Relaxed structures: amorphous Sn44Si29In27 oxide

A learned potential made each cell by melting and quenching, and DFT then relaxed it at 0 K.

A cell of the glass, with its volume free (In10O65Si10Sn15), relaxed in r2SCAN+rVV10:
100
Lattice="10.8945 0 0 0 10.8945 0 0 0 10.8945" pbc="T T T"
O 8.417 1.681 0.174
O 1.083 4.54 0.216
Sn 1.507 2.6 0.318
Si 9.603 0.668 0.502
Si 1.68 6.025 0.538
O 6.883 4.107 0.811
O 0.272 8.957 0.912
O 6.904 8.965 1.044
O 0.091 1.379 1.148
O 4.949 1.359 1.18
O 3.11 5.903 1.25
In 9.837 4.865 1.375
O 0.422 6.479 1.518
O 2.894 10.569 1.705
O 9.139 10.574 1.681
O 2.333 2.462 2.155
O 5.607 5.808 2.161
Si 0.18 8.035 2.198
Si 6.899 4.859 2.256
O 8.216 5.85 2.343
Si 4.111 6.212 2.48
O 4.201 7.822 2.746
Sn 3.941 1.23 2.847
O 10.169 3.412 2.768
Sn 6.129 8.865 2.78
O 9.64 7.957 2.911
In 0.701 1.425 3.228
O 1.427 8.246 3.201
Si 8.914 10.732 3.248
O 7.024 3.816 3.44
O 4.845 10.228 3.379
O 8.359 1.333 3.642
Sn 2.96 9.371 3.564
O 3.644 5.256 3.691
O 7.674 9.817 3.753
O 10.364 10.515 3.998
O 2.475 0.462 4.113
O 6.595 7.447 4.113
Sn 8.812 3.322 4.24
O 1.027 5.611 4.249
Sn 8.598 7.033 4.336
O 5.062 1.787 4.403
Si 2.399 4.913 4.626
O 2.181 3.284 4.833
O 10.779 2.099 5.026
O 9.181 5.236 5.016
In 6.978 0.697 5.218
O 3.709 8.569 5.431
O 10.095 7.788 5.597
O 7.76 2.709 5.782
O 1.454 9.51 5.784
Si 1.02 2.788 5.94
Sn 5.761 7.926 6.04
Sn 10.415 9.783 6.031
O 5.967 9.886 5.967
In 0.137 5.902 6.062
In 4.013 1.755 6.151
O 2.707 5.358 6.172
O 5.219 6.078 6.248
O 7.713 7.47 6.345
O 8.628 10.618 6.34
Si 2.779 9.232 6.649
O 4.755 3.672 6.844
O 0.253 3.875 6.824
O 2.095 2.036 6.947
Si 4.126 5.176 6.99
O 5.932 1.392 7.06
O 3.432 10.663 7.223
O 0.037 0.344 7.451
Sn 6.82 3.222 7.464
Sn 8.845 7.185 7.917
O 2.506 8.194 7.854
O 7.754 5.042 7.985
O 10.394 5.97 8.037
In 5.572 10.423 7.955
O 5.315 8.231 8.089
O 10.092 8.779 8.117
O 8.485 2.335 8.341
In 8.919 0.286 8.358
O 3.745 5.518 8.514
Sn 1.53 0.966 8.576
In 9.914 3.88 8.62
O 7.372 9.803 8.946
Sn 3.747 7.35 9.227
O 6.095 3.496 9.346
O 0.44 2.466 9.458
O 5.304 0.512 9.738
O 8.045 7.151 9.74
O 2.024 10.261 9.678
In 0.43 8.91 9.806
Sn 7.099 5.198 9.953
O 2.873 1.728 10.056
Sn 6.48 8.426 10.114
O 10.069 10.767 10.063
O 5.577 6.569 10.236
O 1.881 7.078 10.213
O 9.11 4.724 10.375
O 4.398 8.891 10.444
In 6.434 2.049 10.817
Sn 3.733 10.824 10.813

A cell of the glass, with its volume free (In10O67Si10Sn16), relaxed in r2SCAN+rVV10:
103
Lattice="11.0868 0 0 0 11.0868 0 0 0 11.0868" pbc="T T T"
O 6.32 6.545 0.041
Si 9.632 7.829 0.145
O 5.885 9.687 0.17
O 9.218 0.098 0.297
In 1.382 6.301 0.403
O 2.383 8.125 0.691
O 8.315 8.604 0.65
Si 4.474 4.204 0.949
O 3.086 5.122 1.122
In 2.956 1.376 1.176
O 0.331 4.551 1.207
O 10.506 7.105 1.298
In 7.415 10.406 1.346
O 8.083 5.457 1.491
O 3.189 10.398 1.491
Si 6.6 6.162 1.61
O 0.56 10.027 1.558
O 8.784 2.328 1.795
Si 1.975 9.306 1.781
O 4.386 2.833 1.962
O 5.428 5.116 2.074
Sn 9.968 5.439 2.31
O 6.456 7.507 2.48
O 1.875 2.268 2.734
In 1.874 4.363 2.709
O 6.904 0.146 3.096
O 0.761 6.067 3.21
Si 8.506 2.752 3.312
O 2.044 8.755 3.29
O 7.086 3.481 3.457
O 9.727 3.892 3.675
Sn 5.207 3.417 3.842
O 3.519 4.548 3.972
O 9.051 6.264 3.985
Si 6.116 7.846 4.03
O 5.188 9.179 4.149
Si 1.728 1.547 4.212
O 2.704 0.277 4.31
O 0.157 1.346 4.339
O 10.236 8.548 4.413
O 8.725 1.692 4.527
Sn 0.903 7.602 4.526
O 7.547 8.494 4.555
O 5.146 1.668 4.847
O 5.607 6.533 4.775
Si 8.938 7.701 4.779
Sn 6.263 10.944 4.939
In 3.261 9.437 4.98
O 2.817 7.253 5.178
Si 10.076 1.52 5.439
O 2.311 2.525 5.399
Sn 9.69 4.892 5.628
Sn 3.864 5.69 5.596
O 0.341 5.997 5.728
O 5.111 4.109 5.902
O 1.371 9.167 5.917
O 7.916 4.306 6.109
O 4.556 10.621 6.208
Sn 3.647 1.323 6.255
O 10.313 2.965 6.289
O 8.837 7.039 6.26
O 10.107 0.25 6.375
O 7.197 0.015 6.61
O 2.509 4.952 7.126
Sn 6.436 4.946 7.157
O 4.881 6.457 7.253
O 2.188 0.301 7.354
Sn 0.991 6.221 7.655
O 10.148 5.258 7.806
Sn 1.169 9.556 7.831
O 10.992 7.901 7.879
In 8.805 10.883 7.867
O 2.537 7.597 8.076
O 3.871 2.33 8.158
Sn 9.112 7.192 8.209
In 10.252 3.203 8.466
O 7.307 6.22 8.469
Si 4.015 7.015 8.548
O 6.463 3.603 8.647
O 8.201 8.956 8.638
O 1.241 2.802 8.766
O 10.916 10.759 8.794
O 9.056 1.575 8.953
Sn 2.731 4.166 9.021
Sn 2.222 1.046 9.194
O 4.778 8.26 9.251
O 3.94 5.706 9.509
O 1.22 5.484 9.554
O 2.125 10.016 9.609
Sn 5.331 2.328 9.786
In 6.781 8.286 10.048
In 7.497 4.987 10.242
O 9.124 6.675 10.172
O 3.984 0.748 10.309
O 9.173 3.774 10.309
O 10.725 8.657 10.415
O 6.753 1.281 10.712
O 3.525 3.222 10.67
In 3.912 9.599 10.693
Sn 11.07 10.565 10.831
Sn 8.61 1.953 10.922
O 1.221 1.133 10.963
O 5.806 3.88 11.078

A cell of the glass, with its volume free (In8O64Si11Sn15), relaxed in r2SCAN+rVV10:
98
Lattice="10.787 0 0 0 10.787 0 0 0 10.787" pbc="T T T"
O 10.094 0.423 0.283
O 2.173 10.159 0.578
O 9.773 4.292 0.655
In 3.563 3.814 0.803
Si 8.586 5.428 0.829
O 1.532 3.511 0.935
O 5.697 10.279 0.874
O 7.028 4.956 0.992
Sn 5.97 1.397 1.14
O 6.125 7.694 1.495
O 2.292 7.856 1.793
O 8.993 6.513 1.94
Si 6.488 9.209 1.854
O 7.783 1.657 1.953
Si 1.756 9.405 1.979
O 8.066 9.558 1.963
Sn 9.547 0.068 2.172
O 4.478 2.248 2.304
O 0.178 9.466 2.341
Sn 0.213 3.488 2.382
O 0.255 1.478 2.591
O 3.579 4.803 2.75
O 0.63 5.51 2.955
Sn 2.427 6.486 3.204
O 2.573 10.229 3.166
O 9.194 3.877 3.252
O 5.813 9.523 3.325
Sn 9.516 5.929 3.74
Sn 7.931 2.347 3.867
O 6.405 3.732 3.876
Sn 4.414 3.382 3.974
O 9.206 0.809 4.185
O 4.011 7.429 4.189
O 1.195 3.222 4.261
O 1.529 8.003 4.428
In 1.032 0.973 4.535
O 6.46 1.113 4.5
O 7.612 6.237 4.6
Si 6.239 10.322 4.65
O 9.706 7.609 4.838
Sn 3.208 9.272 4.821
O 2.372 5.512 5.105
O 7.519 9.542 5.318
Si 1.126 4.467 5.352
O 10.368 5.02 5.426
O 0.041 9.867 5.379
O 3.563 2.519 5.504
Si 0.297 8.269 5.47
Sn 6.893 4.693 5.63
O 4.911 10.189 5.583
O 4.928 4.828 5.681
O 2.394 0.043 5.785
O 8.156 3.177 5.791
Sn 4.008 6.575 6.052
Sn 7.79 7.661 6.084
In 9.149 10.672 6.168
O 0.022 1.54 6.526
O 5.823 7.519 6.586
O 3.411 8.353 6.71
In 4.007 0.805 6.93
O 1.283 3.98 6.879
O 0.815 7.669 6.863
In 9.794 3.467 7.095
O 7.769 5.77 7.166
O 9.024 8.458 7.357
In 3.265 3.634 7.496
O 8.282 0.954 7.634
O 5.101 2.536 7.665
O 3.615 5.738 7.867
Si 0.805 1.48 7.998
O 2.387 1.719 8.029
O 6.219 10.213 8.014
Sn 4.943 8.654 8.169
O 9.833 5.227 8.411
In 10.462 7.226 8.462
O 8.165 3.553 8.608
O 3.664 10.219 8.629
O 0.462 0.01 8.707
Si 8.09 5.226 8.737
Si 7.476 0.107 8.757
O 10.776 2.593 8.849
Sn 6.322 2.987 9.12
O 6.378 5.045 9.166
Si 2.965 6.007 9.425
O 3.276 7.73 9.351
O 6.151 7.812 9.428
O 2.747 4.21 9.519
O 8.575 9.908 9.454
O 1.312 6.212 9.615
Sn 2.158 9.364 9.605
Si 10.109 10.212 9.848
O 6.973 1.221 9.883
O 0.153 8.755 9.893
In 0.557 4.251 9.955
O 8.43 6.198 10.099
O 5.16 2.79 10.718
O 4.043 5.813 10.77
Sn 5.982 6.423 10.782

A cell of the glass, with its volume free (In10O67Si10Sn16), relaxed in r2SCAN+rVV10:
103
Lattice="10.979 0 0 0 10.979 0 0 0 10.979" pbc="T T T"
O 4.564 2.922 0.144
Si 1.746 6.644 0.232
O 10.528 1.701 0.313
O 0.762 7.951 0.345
O 8.423 0.467 0.518
O 6.547 5.715 0.684
O 2.363 1.039 0.974
O 10.89 10.375 1.016
O 5.314 0.728 1.317
Si 5.169 2.38 1.569
Sn 5.731 7.354 1.636
O 7.51 8.667 1.648
Si 0.609 9.008 1.561
Sn 3.607 10.474 1.582
O 6.69 2.982 1.741
In 10.836 4.938 1.746
O 1.936 6.129 1.755
In 7.158 10.685 1.932
Sn 0.595 1.5 1.981
O 1.205 3.41 1.997
O 9.124 6.069 2.146
Sn 7.525 4.793 2.263
O 2.046 9.308 2.263
O 9.131 3.437 2.408
O 4.678 8.877 2.379
O 4.13 2.817 2.742
O 10.674 8.388 2.798
In 2.896 4.661 2.914
O 9.688 0.949 2.995
O 4.618 5.982 2.953
O 6.948 6.764 3.19
Sn 8.671 7.848 3.184
O 3.898 10.968 3.503
O 1.356 0.73 3.628
Si 9.294 2.386 3.672
O 6.868 0.441 3.763
O 0.528 5.491 3.765
O 6.89 4.581 4.258
Sn 3.716 9.144 4.314
In 3.066 1.722 4.383
O 10.668 2.685 4.454
O 7.824 9.131 4.468
Sn 0.556 7.366 4.591
O 8.08 2.474 4.695
O 2.358 3.696 4.729
In 10.685 0.036 4.799
Sn 5.751 6.258 4.755
O 2.61 7.506 4.806
O 9.576 7.13 4.856
Si 7.516 10.64 5.028
O 5.123 8.118 5.251
Sn 0.483 4.237 5.368
O 0.592 9.198 5.35
Si 7.691 3.806 5.523
O 8.877 0.182 5.726
O 4.297 5.407 5.832
O 9.131 4.534 5.874
O 4.261 1.942 6.042
O 3.381 10.214 5.973
O 6.37 10.542 6.249
O 0.95 6.112 6.283
O 7.042 6.721 6.276
O 0.657 0.627 6.534
O 6.654 3.649 6.696
In 9.054 6.407 6.795
Sn 2.96 6.593 6.78
O 0.516 3.373 7.145
In 4.617 3.739 7.091
In 6.3 8.538 7.062
In 1.571 9.871 7.098
Sn 4.616 0.372 7.227
O 2.826 4.925 7.933
O 9.764 8.008 7.876
O 2.42 8.173 7.933
In 10.762 1.609 8.029
O 4.84 7.107 8.125
O 2.823 0.257 8.225
O 5.118 9.781 8.382
O 10.258 5.165 8.547
O 4.801 2.067 8.598
Sn 1.134 4.415 8.793
O 7.811 5.357 8.863
O 7.369 8.028 8.88
O 5.207 4.544 9.147
O 9.252 1.215 9.327
Si 8.974 8.225 9.276
O 1.374 2.547 9.427
Sn 3.904 8.502 9.401
Sn 6.192 6.3 9.523
O 0.442 10.918 9.524
Si 9.181 5.441 9.73
Si 5.444 3.039 9.75
Sn 2.194 0.8 9.977
O 6.98 2.725 9.957
O 9.313 9.583 10.029
O 3.03 6.964 10.349
O 9.269 6.953 10.311
Si 9.986 0.024 10.556
O 0.925 5.363 10.58
O 3.293 10.021 10.619
O 5.417 7.833 10.682
Sn 8.603 2.383 10.922
O 9.263 4.319 10.935

A cell of the glass, with its volume free (In10O65Si10Sn15), relaxed in r2SCAN+rVV10:
100
Lattice="11.0818 0 0 0 11.0818 0 0 0 11.0818" pbc="T T T"
O 7.639 0.988 0.124
O 2.669 7.47 0.131
O 7.987 4.996 0.353
O 1.066 2.283 0.615
In 7.886 2.898 0.569
Si 3.719 10.483 0.585
O 7.773 7.574 0.658
In 4.116 2.148 0.976
Sn 4.471 7.316 1.051
O 0.334 9.81 1.281
O 2.863 0.475 1.441
O 1.519 5.262 1.449
Si 7.503 6.171 1.404
O 4.332 9.316 1.624
O 5.835 3.141 1.733
O 10.259 4.267 1.837
O 5.915 6.128 1.798
Sn 1.126 3.434 2.287
O 3.166 3.298 2.401
In 1.083 0.081 2.555
O 3.522 6.514 2.637
O 8.382 2.462 2.676
O 8.23 5.82 2.804
O 5.304 0.699 2.927
In 4.666 4.701 2.973
Si 9.725 5.23 3.065
Sn 1.534 6.429 3.12
O 10.651 6.536 3.141
O 0.38 1.916 3.347
Sn 6.555 2.126 3.389
Sn 4.843 9.993 3.703
O 2.786 10.26 3.748
O 6.529 8.972 3.784
O 9.435 0.181 3.986
O 1.438 4.621 4.044
Sn 9.564 2.109 4.327
O 6.092 3.869 4.26
O 0.497 9.984 4.311
O 9.748 4.267 4.427
O 1.571 7.709 4.536
O 9.253 8.705 4.709
O 3.994 8.41 4.764
Si 1.962 9.248 4.774
Si 10.039 10.077 4.888
O 4.468 5.558 5.04
O 7.564 1.758 5.143
Sn 7.452 8.445 5.478
Si 4.433 7.123 5.617
O 4.962 10.922 5.577
In 0.355 4.276 5.814
O 10.649 2.374 6.088
Sn 5.683 4.361 6.214
O 5.946 7.259 6.172
O 2.059 9.604 6.34
O 5.055 2.512 6.429
O 10.187 10.52 6.472
Sn 6.413 0.905 6.577
O 3.206 6.888 6.648
O 7.361 10.109 6.595
O 8.551 7.254 6.807
O 2.434 1.067 6.887
O 7.457 4.749 6.916
O 2.221 4.265 6.971
Sn 3.648 10.57 7.033
O 0.614 6.184 7.076
Si 2.226 5.853 7.349
In 0.391 0.845 7.381
Si 8 6.032 7.739
In 3.328 2.588 7.936
O 4.295 9.003 7.997
O 7.618 1.227 8.148
O 4.931 0.702 8.216
O 4.696 4.465 8.192
In 8.768 10.391 8.175
Sn 10.67 7.271 8.543
O 9.396 5.622 8.573
O 2.597 6.288 8.877
O 6.926 6.508 8.865
O 1.109 8.621 8.868
O 1.175 1.944 8.995
O 10.483 0.033 9.089
O 9.241 8.509 9.23
Sn 3.149 8.283 9.367
O 7.045 9.993 9.439
Sn 6.37 0.837 9.744
Si 4.861 4.077 9.796
O 0.923 4.24 9.909
Sn 7.16 8.13 9.936
O 3.669 2.921 10.022
O 6.2 3.178 10.072
Si 0.459 2.685 10.238
O 9.903 2.935 10.371
O 0.13 6.621 10.404
O 5.131 8.02 10.396
In 0.385 9.921 10.411
O 2.786 9.989 10.425
In 9.942 5.017 10.643
Sn 2.062 5.622 10.693
O 4.218 5.225 10.846
O 4.886 0.38 11.079

A cell of the glass, with its volume free (In10O67Si10Sn16), relaxed in r2SCAN+rVV10:
103
Lattice="11.0535 0 0 0 11.0535 0 0 0 11.0535" pbc="T T T"
Si 9.501 5.951 0.171
O 5.487 6.899 0.161
Sn 9.306 9.167 0.576
O 5.017 1.104 0.713
O 8.094 2.226 0.651
O 3.002 3.359 0.72
O 8.802 7.306 0.734
O 0.142 8.642 0.848
Sn 6.405 5.388 0.997
O 11.03 2.331 1.136
Si 0.489 0.854 1.241
O 5.179 9.245 1.418
O 10.115 5.211 1.46
Sn 3.865 7.481 1.579
Sn 3.845 10.803 1.562
Sn 6.356 2.133 1.66
O 2.629 9.139 1.836
O 7.925 9.775 1.809
In 9.466 3.35 1.855
O 4.389 5.36 1.862
O 1.941 0.742 2
Si 3.555 3.954 2.092
O 10.412 10.987 2.133
O 7.106 3.974 2.303
O 7.057 6.552 2.574
Sn 6.585 8.522 2.631
In 0.92 8.35 2.74
O 4.675 2.962 2.767
O 2.102 6.723 2.9
O 2.364 4.171 3.162
O 6.592 1.19 3.437
O 4.791 7.67 3.39
O 3.948 0.301 3.554
O 10.021 8.717 3.618
Si 10.4 10.347 3.656
O 9.331 3.463 3.922
Si 1.877 5.484 3.957
O 0.936 10.155 4.007
In 6.992 5.037 4.106
Sn 2.079 0.82 4.2
O 0.309 5.372 4.334
O 0.435 1.872 4.529
O 7.228 8.999 4.472
Sn 4.972 1.916 4.555
O 9.484 0.031 4.736
Si 9.996 4.644 4.81
O 8.858 5.832 4.836
In 7.379 11.032 5.017
O 3.106 2.334 5.147
O 6.169 3.439 5.241
In 8.829 7.865 5.221
O 2.722 5.841 5.304
In 4.352 7.347 5.433
O 5.887 5.969 5.641
O 4.045 9.297 5.759
Sn 10.055 1.845 5.881
O 5.634 0.738 6.05
O 2.259 0.175 6.163
O 8.132 1.696 6.247
O 10.162 3.905 6.249
O 1.592 8.685 6.454
Si 2.806 9.77 6.644
O 10.058 8.499 6.899
Sn 5.75 4.427 6.961
O 7.685 7.495 6.956
O 3.884 3.913 7.089
O 7.648 10.316 7.147
In 2.265 2.071 7.218
Sn 2.514 5.373 7.414
O 0.67 6.435 7.422
O 0.039 1.282 7.514
Si 0.515 8.069 7.491
O 3.632 7.011 7.553
Sn 6.756 1.035 7.732
O 1.303 3.873 7.787
O 8.312 5.036 8.021
Si 7.551 6.449 8.22
O 3.102 10.004 8.221
O 6.328 3.038 8.315
In 10.487 4.733 8.313
Sn 8.556 9.018 8.254
O 6.006 5.918 8.463
O 0.535 8.737 8.926
O 5.369 0.357 8.959
O 3.059 1.873 9.097
O 8.087 1.314 9.183
O 5.198 8.814 9.22
Si 4.366 10.208 9.257
In 10.214 1.09 9.409
O 3.502 5.131 9.422
Sn 4.438 6.991 9.445
O 7.975 7.505 9.381
O 9.829 3.179 9.582
Sn 7.82 3.231 9.828
O 9.24 10.056 9.832
O 10.399 6.04 9.916
Sn 3.95 3.272 10.053
In 1.651 9.216 10.539
O 3.424 10.385 10.623
O 0.517 0.175 10.799
O 2.946 7.496 10.795
O 5.829 3.629 10.92
O 8.043 5.057 10.853
